Relaxed structures from a DFT study of these cases:
- bis(ethylcyclopentadienyl)ruthenium adsorbed on a full inhibitor layer of butanoic acid (bound by nPrCOOH + OH* → C4H7O2* + H2O; 0.7 per nm²) on methylated amorphous SiO2 (a model of SiOCH), with 2.8 Si-CH3 and 1.4 OH per nm²
- the reaction O-H* + Ru(EtCp)2 → O-Ru(EtCp)* + EtCpH (Ru(EtCp)2 = bis(ethylcyclopentadienyl)ruthenium) at a full inhibitor layer of butanoic acid (bound by nPrCOOH + OH* → C4H7O2* + H2O; 0.7 per nm²) on methylated amorphous SiO2 (a model of SiOCH), with 2.8 Si-CH3 and 1.4 OH per nm²
- the reaction [C4H7O2]* + Ru(EtCp)2 → EtCp* + [C4H7O2]Ru(EtCp) (Ru(EtCp)2 = bis(ethylcyclopentadienyl)ruthenium) at a full inhibitor layer of butanoic acid (bound by nPrCOOH + OH* → C4H7O2* + H2O; 0.7 per nm²) on methylated amorphous SiO2 (a model of SiOCH), with 2.8 Si-CH3 and 1.4 OH per nm²

They can include metastable forms and reference structures, such as a clean host or a free molecule. Learned potentials proposed many of the starting structures, and made any amorphous part.

A slab (C22H44O57RuSi29), relaxed in r2SCAN+rVV10 with the first 34 atoms held:
153
Lattice="12.0481 0 0 -0.1842 12.0409 0 0 0 30" pbc="T T F"
H 6.495 8.504 6
H 1.397 2.37 6.221
H 5.891 4.253 6.189
H 11.44 11.547 6.235
O 0.269 11.591 6.618
O 0.771 2.226 6.933
O 8.161 3.645 7.092
H 10.633 4.226 7.212
Si 6.606 3.958 7.436
Si 6.571 8.685 7.449
Si 0.771 0.764 7.654
O 7.192 10.182 7.744
H 2.94 4.14 7.884
Si 9.444 3.98 8.027
O 5.941 2.668 8.148
O 7.549 7.546 8.092
O 5.076 8.57 8.086
O 2.237 0.405 8.21
O 6.488 5.182 8.481
O 9.145 0.083 8.704
O 11.695 0.874 8.784
O 9.067 5.368 8.81
O 3.884 10.753 8.875
O 9.703 2.679 8.951
Si 7.654 6.183 8.968
Si 7.948 10.878 9.001
Si 3.326 0.06 9.346
Si 10.2 1.178 9.301
Si 4.285 9.267 9.312
O 8.806 9.659 9.647
O 2.968 8.441 9.835
O 6.863 11.426 10.101
O 5.329 9.28 10.562
O 2.308 11.819 10.685
Si 3.017 4.296 9.332
O 3.013 5.891 9.466
O 4.474 1.163 9.66
Si 5.366 2.513 9.668
O 4.387 3.745 9.991
O 1.807 3.593 10.155
O 7.304 6.457 10.516
Si 2.848 7.022 10.577
O 6.54 2.62 10.805
O 10.322 1.091 10.905
Si 9.199 9.48 11.215
O 1.404 6.786 11.282
O 11.729 3.263 11.545
O 10.671 10.026 11.502
O 4.134 7.03 11.58
Si 1.303 3.311 11.671
O 9.019 7.964 11.714
Si 7.086 11.465 11.715
Si 10.469 2.338 11.925
O 9.038 3.153 11.883
Si 7.678 7.085 11.949
Si 4.972 8.396 11.918
Si 7.575 2.406 12.036
Si 1.998 0.285 12.134
O 7.938 0.842 12.069
O 8.16 10.341 12.096
O 1.959 1.923 12.224
O 0.304 11.823 12.301
O 6.411 7.953 12.517
O 1.686 4.573 12.645
Si 1.153 6.12 12.747
O 5.855 11.281 12.745
Si 11.434 10.61 12.802
O 3.997 9.236 12.887
O 8.019 5.956 13.027
O 2.76 11.599 13.223
O 11.69 6.122 13.348
O 0.255 9.357 13.321
O 10.765 1.823 13.422
O 7.051 2.756 13.532
H 9.201 3.882 13.741
O 1.921 7.172 13.731
O 10.365 11.248 13.877
Si 3.347 10.278 13.956
Si 1.131 8.471 14.362
Si 5.949 11.25 14.409
Si 10.277 0.699 14.468
O 9.142 4.258 14.63
Si 8.499 5.763 14.573
H 7.042 9.115 14.672
H 8.262 10.377 14.709
O 8.755 1.032 14.845
O 6.214 0.728 14.942
Si 7.35 1.88 14.911
Si 11.307 6.46 14.934
O 2.275 9.48 14.879
O 9.714 6.783 14.972
C 7.257 10.122 15.033
O 4.517 10.722 14.957
O 0.775 12.019 15.213
H 6.204 5.503 15.355
O 0.059 7.831 15.395
H 3.024 1.469 15.593
H 11.423 4.129 15.684
C 7.078 6.06 15.695
H 6.818 7.121 15.683
H 4.247 7.437 15.816
O 11.093 0.924 15.897
H 0.89 5.01 16.009
C 11.847 5.075 16.019
C 0.344 0.58 16.058
H 7.224 10.109 16.125
C 7.201 2.789 16.497
H 6.303 3.407 16.53
H 4.23 4.821 16.499
C 3.251 1.617 16.65
C 3.647 6.983 16.589
H 8.068 3.409 16.71
H 7.277 5.789 16.732
H 4.31 1.397 16.785
H 3.086 2.671 16.891
C 3.638 5.602 16.95
H 11.543 5.245 17.055
H 7.107 2.034 17.282
H 2.391 11.713 17.28
C 0.898 1.006 17.385
C 2.701 7.657 17.421
H 2.468 8.711 17.386
C 2.387 0.721 17.529
H 0.674 2.072 17.509
H 4.836 9.962 17.596
C 2.686 5.429 18.004
H 0.305 0.493 18.15
C 2.098 6.701 18.298
H 6.866 8.028 18.293
H 6.408 10.43 18.256
C 5.33 10.469 18.427
H 5.033 11.519 18.409
H 2.447 4.494 18.489
H 2.663 0.853 18.579
Ru 4.246 6.791 18.677
H 0.051 7.057 18.71
H 6.824 5.458 19.111
C 6.225 7.62 19.06
C 0.994 6.988 19.267
C 6.202 6.256 19.487
H 1.157 7.98 19.7
C 5.253 8.351 19.818
C 4.97 9.821 19.758
H 0.593 4.973 19.968
H 3.909 9.979 19.975
C 0.857 5.951 20.373
C 5.219 6.133 20.515
H 5.523 10.318 20.565
C 4.637 7.422 20.719
H 1.798 5.843 20.918
H 4.967 5.229 21.048
H 0.078 6.235 21.081
H 3.866 7.666 21.435

A slab (C22H44O57RuSi29), relaxed in r2SCAN+rVV10 with the first 34 atoms held:
153
Lattice="12.0481 0 0 -0.1842 12.0409 0 0 0 30" pbc="T T F"
H 6.495 8.504 6
H 1.397 2.37 6.221
H 5.891 4.253 6.189
H 11.44 11.547 6.236
O 0.269 11.591 6.618
O 0.771 2.226 6.933
O 8.161 3.645 7.092
H 10.633 4.226 7.212
Si 6.606 3.958 7.436
Si 6.571 8.685 7.449
Si 0.771 0.764 7.654
O 7.192 10.182 7.744
H 2.94 4.14 7.884
Si 9.444 3.98 8.027
O 5.941 2.668 8.148
O 7.549 7.546 8.092
O 5.076 8.57 8.086
O 2.237 0.405 8.21
O 6.488 5.182 8.481
O 9.145 0.083 8.704
O 11.695 0.874 8.784
O 9.067 5.368 8.81
O 3.884 10.753 8.875
O 9.703 2.679 8.951
Si 7.654 6.183 8.968
Si 7.948 10.878 9.001
Si 3.326 0.06 9.346
Si 10.2 1.178 9.301
Si 4.285 9.267 9.312
O 8.806 9.659 9.647
O 2.968 8.441 9.835
O 6.863 11.426 10.101
O 5.329 9.28 10.562
O 2.308 11.819 10.685
Si 3.018 4.298 9.332
O 3.014 5.893 9.471
O 4.475 1.163 9.661
Si 5.367 2.514 9.668
O 4.387 3.746 9.99
O 1.809 3.596 10.158
O 7.304 6.465 10.513
Si 2.848 7.024 10.582
O 6.54 2.626 10.806
O 10.32 1.086 10.904
Si 9.202 9.485 11.214
O 1.404 6.785 11.286
O 11.735 3.254 11.545
O 10.673 10.037 11.488
O 4.134 7.035 11.585
Si 1.308 3.311 11.674
O 9.025 7.969 11.715
Si 7.087 11.467 11.716
Si 10.472 2.332 11.922
O 9.045 3.153 11.873
Si 7.686 7.086 11.946
Si 4.977 8.398 11.923
Si 7.58 2.413 12.033
Si 2.003 0.29 12.134
O 7.933 0.846 12.067
O 8.165 10.346 12.097
O 1.975 1.927 12.227
O 0.301 11.846 12.291
O 6.418 7.952 12.518
O 1.681 4.574 12.651
Si 1.145 6.119 12.752
Si 11.443 10.623 12.784
O 5.859 11.278 12.75
O 4.009 9.236 12.901
O 8.038 5.944 13.007
O 2.757 11.592 13.22
O 0.289 9.375 13.275
O 10.76 1.817 13.42
O 11.683 6.121 13.356
O 7.07 2.768 13.534
H 9.239 3.869 13.726
O 1.911 7.173 13.737
O 10.379 11.24 13.875
Si 3.35 10.279 13.964
Si 1.125 8.487 14.34
Si 5.945 11.265 14.416
Si 10.279 0.689 14.466
O 9.192 4.255 14.611
Si 8.507 5.741 14.555
H 8.244 10.342 14.67
O 8.752 1.005 14.833
H 6.984 9.125 14.844
O 6.203 0.751 14.933
Si 7.362 1.879 14.905
Si 11.297 6.483 14.938
O 2.275 9.477 14.883
O 9.698 6.78 14.98
O 4.513 10.741 14.966
C 7.253 10.158 15.076
O 0.978 0.034 15.203
H 2.823 1.858 15.338
H 6.234 5.332 15.283
O 0.025 7.879 15.36
H 6.682 7.009 15.537
C 7.04 5.982 15.629
H 3.849 7.206 15.693
H 11.481 4.179 15.776
O 11.093 0.937 15.891
C 0.363 0.66 16.031
H 0.923 5.118 16.058
C 11.878 5.152 16.069
H 7.291 10.266 16.163
H 4.211 1.98 16.405
C 3.124 2.071 16.366
C 7.248 2.778 16.5
H 2.856 3.107 16.593
H 6.342 3.38 16.56
H 8.11 3.41 16.696
H 7.214 5.789 16.688
C 3.492 6.867 16.653
H 4.641 4.976 16.982
H 2.768 0.083 17.12
H 11.573 5.363 17.097
H 2.01 8.442 17.237
C 2.462 1.109 17.345
C 0.942 1.195 17.307
H 7.187 2.015 17.282
C 3.91 5.684 17.337
H 0.589 2.224 17.431
C 2.512 7.516 17.464
H 7.019 8.238 17.524
H 5.17 10.161 17.924
H 0.479 0.625 18.121
H 2.797 1.327 18.363
C 6.378 8.333 18.386
H 4.759 3.223 18.62
C 3.191 5.59 18.572
C 2.328 6.729 18.641
Ru 4.39 7.434 18.553
C 5.41 9.358 18.605
H 2.44 3.759 19.336
H 1.645 6.949 19.448
C 6.354 7.459 19.514
C 4.577 3.722 19.574
C 3.249 4.468 19.561
H 6.982 6.592 19.659
H 5.403 4.415 19.751
C 4.796 9.116 19.872
H 4.02 9.72 20.317
H 4.591 2.958 20.353
C 5.375 7.936 20.443
H 3.033 4.865 20.557
H 2.95 7.189 21.594
H 5.3 6.278 21.757
C 5.096 7.352 21.792
C 3.68 7.594 22.297
H 3.475 8.66 22.41
H 5.811 7.772 22.511
H 3.525 7.124 23.269

A slab (C22H44O57RuSi29), relaxed in r2SCAN+rVV10 with the first 34 atoms held:
153
Lattice="12.0481 0 0 -0.1842 12.0409 0 0 0 30" pbc="T T F"
H 6.495 8.504 6
H 1.397 2.37 6.221
H 5.891 4.253 6.189
H 11.44 11.547 6.236
O 0.269 11.591 6.618
O 0.771 2.226 6.933
O 8.161 3.645 7.092
H 10.633 4.226 7.212
Si 6.606 3.958 7.436
Si 6.571 8.685 7.449
Si 0.771 0.764 7.654
O 7.192 10.182 7.744
H 2.94 4.14 7.884
Si 9.444 3.98 8.027
O 5.941 2.668 8.148
O 7.549 7.546 8.092
O 5.076 8.57 8.086
O 2.237 0.405 8.21
O 6.488 5.182 8.481
O 9.145 0.083 8.704
O 11.695 0.874 8.784
O 9.067 5.368 8.81
O 3.884 10.753 8.875
O 9.703 2.679 8.951
Si 7.654 6.183 8.968
Si 7.948 10.878 9.001
Si 3.326 0.06 9.346
Si 10.2 1.178 9.301
Si 4.285 9.267 9.312
O 8.806 9.659 9.647
O 2.968 8.441 9.835
O 6.863 11.426 10.101
O 5.329 9.28 10.562
O 2.308 11.819 10.685
Si 3.014 4.297 9.332
O 3.003 5.892 9.469
O 4.473 1.164 9.66
Si 5.365 2.515 9.668
O 4.386 3.748 9.989
O 1.807 3.591 10.157
O 7.31 6.455 10.519
Si 2.846 7.023 10.581
O 6.538 2.624 10.805
O 10.323 1.092 10.904
Si 9.203 9.482 11.214
O 1.407 6.789 11.296
O 10.677 10.023 11.498
O 11.731 3.264 11.55
O 4.137 7.029 11.578
Si 1.305 3.312 11.674
O 9.022 7.966 11.714
Si 7.09 11.468 11.714
Si 10.469 2.339 11.923
O 9.039 3.157 11.876
Si 4.974 8.395 11.917
Si 7.577 2.412 12.033
Si 7.683 7.085 11.952
Si 1.997 0.286 12.133
O 7.937 0.846 12.066
O 8.167 10.346 12.095
O 1.962 1.923 12.226
O 0.302 11.827 12.3
O 6.413 7.952 12.515
O 1.693 4.571 12.65
O 5.858 11.28 12.742
Si 1.161 6.118 12.762
Si 11.438 10.609 12.8
O 3.997 9.235 12.885
O 8.03 5.963 13.036
O 2.759 11.598 13.221
O 0.269 9.36 13.313
O 10.757 1.82 13.419
O 11.703 6.112 13.376
O 7.058 2.762 13.531
O 1.929 7.172 13.745
H 9.215 3.884 13.753
O 10.363 11.243 13.872
Si 3.349 10.278 13.953
Si 1.138 8.478 14.364
Si 5.952 11.254 14.406
Si 10.269 0.692 14.462
O 9.158 4.264 14.64
Si 8.511 5.768 14.583
H 7.023 9.115 14.697
H 8.261 10.361 14.692
O 8.747 1.02 14.84
O 6.207 0.734 14.934
Si 7.349 1.879 14.906
O 2.284 9.482 14.884
O 4.52 10.725 14.949
Si 11.321 6.47 14.959
O 9.727 6.785 14.989
C 7.258 10.126 15.034
O 0.766 12.017 15.21
H 2.858 1.702 15.304
H 6.209 5.529 15.344
O 0.064 7.85 15.399
C 7.088 6.067 15.702
H 6.845 7.132 15.707
H 11.477 4.156 15.781
O 11.087 0.935 15.885
C 0.349 0.63 16.026
H 4.193 7.578 15.967
H 0.925 5.08 16.079
C 11.88 5.123 16.083
H 7.24 10.137 16.126
C 3.161 1.94 16.325
H 4.243 1.809 16.375
C 7.201 2.793 16.49
H 2.931 2.994 16.513
H 6.318 3.433 16.501
H 8.077 3.393 16.716
H 7.278 5.775 16.735
C 3.683 7.142 16.813
H 4.575 5.092 16.95
H 11.57 5.329 17.11
H 2.538 12.036 17.138
C 2.457 1.038 17.332
C 0.943 1.182 17.288
H 7.073 2.043 17.276
C 3.879 5.823 17.332
H 0.628 2.227 17.375
H 4.841 10.506 17.421
H 2.321 8.79 17.476
C 2.688 7.785 17.614
H 5.119 0.072 18.143
H 0.456 0.658 18.118
H 6.366 11.089 18.101
H 6.851 8.694 18.185
C 5.282 11.082 18.235
H 2.798 1.271 18.344
H 4.496 3.217 18.478
C 3.012 5.64 18.459
C 2.277 6.861 18.624
H 2.081 3.763 18.804
Ru 4.392 7.278 18.866
C 6.292 8.329 19.035
C 2.849 4.393 19.274
H 7.082 6.243 19.28
C 4.13 3.583 19.438
H 1.542 7.047 19.394
C 6.415 7.025 19.611
C 4.905 10.496 19.587
H 3.827 10.589 19.749
C 5.298 9.06 19.765
H 4.915 4.2 19.879
H 3.965 2.717 20.082
H 2.454 4.67 20.256
H 5.383 11.082 20.383
C 5.496 6.94 20.704
C 4.806 8.188 20.79
H 5.347 6.086 21.348
H 4.04 8.442 21.509

A slab (C22H44O57RuSi29), relaxed in r2SCAN+rVV10 with the first 34 atoms held:
153
Lattice="12.0481 0 0 -0.1842 12.0409 0 0 0 30" pbc="T T F"
H 6.495 8.504 6
H 1.397 2.37 6.221
H 5.891 4.253 6.189
H 11.44 11.547 6.235
O 0.269 11.591 6.618
O 0.771 2.226 6.933
O 8.161 3.645 7.092
H 10.633 4.226 7.212
Si 6.606 3.958 7.436
Si 6.571 8.685 7.449
Si 0.771 0.764 7.654
O 7.192 10.182 7.744
H 2.94 4.14 7.884
Si 9.444 3.98 8.027
O 5.941 2.668 8.148
O 7.549 7.546 8.092
O 5.076 8.57 8.086
O 2.237 0.405 8.21
O 6.488 5.182 8.481
O 9.145 0.083 8.704
O 11.695 0.874 8.784
O 9.067 5.368 8.81
O 3.884 10.753 8.875
O 9.703 2.679 8.951
Si 7.654 6.183 8.968
Si 7.948 10.878 9.001
Si 3.326 0.06 9.346
Si 10.2 1.178 9.301
Si 4.285 9.267 9.312
O 8.806 9.659 9.647
O 2.968 8.441 9.835
O 6.863 11.426 10.101
O 5.329 9.28 10.562
O 2.308 11.819 10.685
Si 3.033 4.284 9.323
O 3.058 5.881 9.449
O 4.476 1.158 9.66
Si 5.369 2.507 9.66
O 4.393 3.737 9.998
O 1.822 3.553 10.12
O 7.324 6.353 10.557
Si 2.867 7.013 10.551
O 6.559 2.623 10.761
O 10.363 1.105 10.904
O 1.407 6.753 11.212
Si 9.167 9.457 11.213
O 10.645 9.97 11.537
Si 1.336 3.284 11.643
O 11.765 3.286 11.552
O 4.124 7.043 11.589
O 8.994 7.924 11.619
O 9.071 3.195 11.736
Si 7.093 11.497 11.724
Si 10.477 2.384 11.897
Si 4.989 8.394 11.924
O 7.964 0.876 12.03
Si 7.634 2.456 11.956
Si 7.7 7.018 11.989
Si 1.95 0.252 12.119
O 8.13 10.331 12.099
O 1.94 1.886 12.224
O 0.265 11.771 12.278
O 6.42 7.921 12.502
O 1.808 4.545 12.583
Si 1.211 6.068 12.667
Si 11.394 10.581 12.827
O 5.875 11.366 12.794
O 4.069 9.238 12.952
O 8.093 6.08 13.24
O 2.676 11.526 13.201
O 11.759 5.978 13.271
O 10.724 1.867 13.41
O 7.129 2.864 13.437
O 0.182 9.331 13.424
O 1.941 7.152 13.649
H 10.087 8.229 13.812
O 10.331 11.266 13.873
H 8.54 9.015 14.028
Si 3.302 10.254 13.966
Si 10.222 0.722 14.421
Si 1.099 8.373 14.361
H 5.298 6.742 14.479
C 9.238 8.328 14.489
Si 5.834 11.456 14.454
O 8.683 1.012 14.762
Si 7.362 1.998 14.81
Si 8.581 6.614 14.759
O 6.103 0.97 14.909
Si 11.54 6.06 14.915
O 2.251 9.398 14.882
O 4.393 10.891 14.962
O 0.916 0.101 15.173
O 9.978 5.811 15.19
H 8.08 10.639 15.176
H 6.844 9.374 15.267
C 4.79 6.713 15.43
O 0.094 7.564 15.366
H 9.615 8.774 15.409
C 7.037 10.441 15.39
H 0.155 3.769 15.451
H 1.537 4.867 15.622
H 2.806 1.858 15.65
H 4.491 4.509 15.722
C 0.464 4.76 15.793
O 11.008 0.942 15.879
O 7.507 6.367 15.872
C 0.263 0.627 16.041
H 4.677 8.867 16.013
C 4.424 5.512 16.113
H 8.395 3.702 16.202
C 4.515 7.829 16.25
C 7.502 3.076 16.268
H 6.659 3.757 16.377
H 6.85 10.685 16.441
C 3.042 1.92 16.714
H 4.123 1.808 16.812
H 0.285 4.821 16.87
H 8.406 8.827 17.02
H 2.764 2.919 17.065
H 2.416 11.898 17.142
H 7.579 2.454 17.163
Ru 5.978 6.518 17.3
C 0.788 0.975 17.405
C 3.911 5.905 17.385
H 1.804 9.076 17.419
C 2.304 0.845 17.504
C 3.97 7.339 17.484
H 8.972 5.951 17.574
H 0.447 1.985 17.652
H 0.278 0.31 18.112
H 3.523 5.24 18.143
H 10.483 8.02 18.097
C 8.441 8.759 18.108
H 1.337 7.579 18.22
H 10.351 9.77 18.223
C 1.922 8.494 18.333
C 8.435 6.141 18.503
C 7.76 7.498 18.518
C 9.904 8.828 18.547
H 7.882 9.619 18.49
H 2.587 0.899 18.559
H 7.227 4.2 18.64
C 3.4 8.176 18.582
C 7.209 5.279 18.664
H 3.965 9.11 18.654
C 6.563 7.405 19.236
H 1.505 9.068 19.164
H 9.147 6.042 19.342
C 6.215 6.018 19.355
H 3.512 7.656 19.539
H 5.982 8.24 19.602
H 10.004 8.757 19.633
H 5.368 5.624 19.898

A slab (C15H34O57RuSi29), relaxed in r2SCAN+rVV10 with the first 34 atoms held:
136
Lattice="12.0481 0 0 -0.1842 12.0409 0 0 0 30" pbc="T T F"
H 6.495 8.504 6
H 1.397 2.37 6.221
H 5.891 4.253 6.189
H 11.44 11.547 6.235
O 0.269 11.591 6.618
O 0.771 2.226 6.933
O 8.161 3.645 7.092
H 10.633 4.226 7.212
Si 6.606 3.958 7.436
Si 6.571 8.685 7.449
Si 0.771 0.764 7.654
O 7.192 10.182 7.744
H 2.94 4.14 7.884
Si 9.444 3.98 8.027
O 5.941 2.668 8.148
O 7.549 7.546 8.092
O 5.076 8.57 8.086
O 2.237 0.405 8.21
O 6.488 5.182 8.481
O 9.145 0.083 8.704
O 11.695 0.874 8.784
O 9.067 5.368 8.81
O 3.884 10.753 8.875
O 9.703 2.679 8.951
Si 7.654 6.183 8.968
Si 7.948 10.878 9.001
Si 3.326 0.06 9.346
Si 10.2 1.178 9.301
Si 4.285 9.267 9.312
O 8.806 9.659 9.647
O 2.968 8.441 9.835
O 6.863 11.426 10.101
O 5.329 9.28 10.562
O 2.308 11.819 10.685
Si 3.033 4.279 9.319
O 3.08 5.877 9.432
O 4.479 1.156 9.661
Si 5.37 2.507 9.661
O 4.389 3.732 10.004
O 1.819 3.544 10.106
O 7.318 6.379 10.54
Si 2.869 7.006 10.532
O 6.552 2.638 10.77
O 10.347 1.1 10.906
O 1.394 6.736 11.152
Si 9.173 9.47 11.214
O 11.769 3.259 11.547
O 10.65 9.992 11.524
Si 1.339 3.273 11.633
O 4.121 7.036 11.579
O 9.007 7.942 11.643
O 9.068 3.196 11.737
Si 7.087 11.498 11.731
Si 10.471 2.378 11.903
Si 4.994 8.384 11.923
O 7.937 0.887 12.044
Si 7.628 2.47 11.965
Si 7.709 7.026 11.967
Si 1.957 0.248 12.126
O 8.138 10.342 12.101
O 1.964 1.885 12.22
O 0.261 11.793 12.284
O 1.8 4.551 12.55
O 6.424 7.905 12.499
Si 1.183 6.068 12.612
Si 11.376 10.61 12.824
O 5.888 11.348 12.824
O 4.077 9.221 12.959
O 8.131 6.014 13.139
H 4.55 5.005 13.247
O 11.733 5.967 13.208
O 2.666 11.494 13.204
O 10.702 1.88 13.425
O 7.129 2.899 13.449
O 0.14 9.365 13.458
O 1.897 7.177 13.573
O 10.298 11.288 13.857
Si 3.303 10.229 13.978
H 9.976 8.349 14.104
H 8.311 8.892 14.135
C 4.33 5.027 14.305
Si 1.069 8.369 14.338
Si 10.187 0.736 14.431
Si 5.822 11.462 14.486
C 9.031 8.258 14.64
Si 8.566 6.473 14.683
O 8.647 1.05 14.766
Si 7.319 2.02 14.82
H 4.047 2.852 14.797
H 4.428 7.222 14.81
O 6.057 1 14.895
Si 11.54 6.018 14.858
O 2.249 9.356 14.878
O 4.386 10.874 14.973
C 4.062 3.88 15.129
O 9.981 5.746 15.122
C 4.284 6.201 15.132
O 0.895 0.196 15.177
H 8.07 10.644 15.226
H 0.165 3.723 15.3
O 0.069 7.527 15.32
H 6.781 9.46 15.502
C 7.028 10.522 15.496
H 1.531 4.817 15.568
H 9.188 8.64 15.65
C 0.455 4.699 15.699
O 7.455 6.018 15.712
Ru 5.8 4.94 15.773
O 10.934 0.861 15.914
C 0.157 0.437 16.101
C 7.486 3.042 16.344
H 8.237 3.829 16.264
H 2.884 1.264 16.47
C 3.872 4.338 16.462
C 4.034 5.771 16.487
H 6.892 10.894 16.517
H 6.511 3.429 16.763
H 0.241 4.704 16.771
H 7.802 2.366 17.146
H 1.958 10.99 17.132
H 2.07 7.627 17.159
H 3.691 3.717 17.326
C 2.962 0.907 17.498
H 4.557 7.535 17.532
C 0.507 0.27 17.55
H 3.981 0.544 17.642
C 3.937 6.648 17.69
C 1.757 11.852 17.774
C 2.496 7.065 17.99
H 11.648 11.596 17.957
H 0.294 1.217 18.058
H 2.805 1.754 18.171
H 1.862 6.193 18.161
H 4.357 6.116 18.549
H 1.853 11.509 18.808
H 2.456 7.695 18.881

A slab (C8H26O57Si29), relaxed in r2SCAN+rVV10 with the first 34 atoms held:
120
Lattice="12.0481 0 0 -0.1842 12.0409 0 0 0 25" pbc="T T F"
H 6.495 8.504 6
H 1.397 2.37 6.221
H 5.891 4.253 6.189
H 11.44 11.547 6.235
O 0.269 11.591 6.618
O 0.771 2.226 6.933
O 8.161 3.645 7.092
H 10.633 4.226 7.212
Si 6.606 3.958 7.436
Si 6.571 8.685 7.449
Si 0.771 0.764 7.654
O 7.192 10.182 7.744
H 2.94 4.14 7.884
Si 9.444 3.98 8.027
O 5.941 2.668 8.148
O 7.549 7.546 8.092
O 5.076 8.57 8.086
O 2.237 0.405 8.21
O 6.488 5.182 8.481
O 9.145 0.083 8.704
O 11.695 0.874 8.784
O 9.067 5.368 8.81
O 3.884 10.753 8.875
O 9.703 2.679 8.951
Si 7.654 6.183 8.968
Si 7.948 10.878 9.001
Si 3.326 0.06 9.347
Si 10.2 1.178 9.301
Si 4.285 9.267 9.312
O 8.806 9.659 9.647
O 2.968 8.441 9.835
O 6.863 11.426 10.101
O 5.329 9.28 10.562
O 2.308 11.819 10.685
Si 3.019 4.298 9.331
O 3.013 5.893 9.469
O 4.472 1.164 9.66
Si 5.366 2.513 9.668
O 4.389 3.747 9.99
O 1.811 3.592 10.153
O 7.305 6.458 10.516
Si 2.847 7.024 10.581
O 6.534 2.617 10.811
O 10.322 1.09 10.902
Si 9.201 9.481 11.217
O 1.404 6.781 11.286
O 11.729 3.266 11.532
O 10.674 10.024 11.508
O 4.132 7.035 11.583
Si 1.302 3.308 11.666
O 9.017 7.964 11.717
Si 7.09 11.471 11.715
Si 10.463 2.347 11.909
O 9.035 3.165 11.858
Si 4.971 8.401 11.92
Si 7.579 2.412 12.035
Si 7.674 7.088 11.95
Si 1.999 0.281 12.135
O 7.945 0.847 12.071
O 8.162 10.344 12.095
O 1.958 1.92 12.223
O 0.303 11.83 12.322
O 6.41 7.959 12.517
O 1.683 4.565 12.649
O 5.858 11.294 12.744
Si 1.15 6.114 12.751
Si 11.434 10.609 12.813
O 4.001 9.251 12.882
O 7.999 5.959 13.035
O 2.746 11.595 13.238
O 0.269 9.358 13.317
O 10.746 1.834 13.404
O 11.689 6.111 13.356
O 7.077 2.766 13.538
H 9.219 3.896 13.746
O 1.919 7.158 13.739
O 10.355 11.258 13.87
Si 3.351 10.274 13.968
Si 1.139 8.472 14.362
Si 5.95 11.27 14.41
Si 10.285 0.71 14.464
O 9.159 4.277 14.632
Si 8.497 5.774 14.575
H 7.025 9.135 14.727
H 8.259 10.384 14.691
O 6.216 0.751 14.937
O 8.772 1.036 14.878
Si 7.366 1.889 14.919
Si 11.296 6.476 14.934
O 2.305 9.444 14.888
O 9.707 6.809 14.953
C 7.259 10.151 15.046
O 4.519 10.744 14.957
H 1.712 2.907 15.141
H 2.845 1.577 15.309
O 0.733 11.756 15.322
O 0.065 7.834 15.393
H 6.251 5.429 15.496
C 7.106 6.059 15.74
H 6.786 7.1 15.671
O 11.192 1.003 15.82
H 11.41 4.155 15.754
C 0.452 0.651 15.923
C 2.268 2.313 15.874
H 3.846 3.785 16
H 0.859 5.06 16.077
C 11.816 5.118 16.064
H 7.253 10.178 16.138
C 7.224 2.795 16.506
H 6.314 3.392 16.554
C 3.204 3.209 16.67
H 8.081 3.429 16.709
C 1.273 1.567 16.778
H 7.396 5.869 16.774
H 11.486 5.323 17.085
H 7.157 2.034 17.288
H 0.638 2.267 17.321
H 3.845 2.617 17.326
H 2.651 3.917 17.292
H 1.828 0.954 17.492
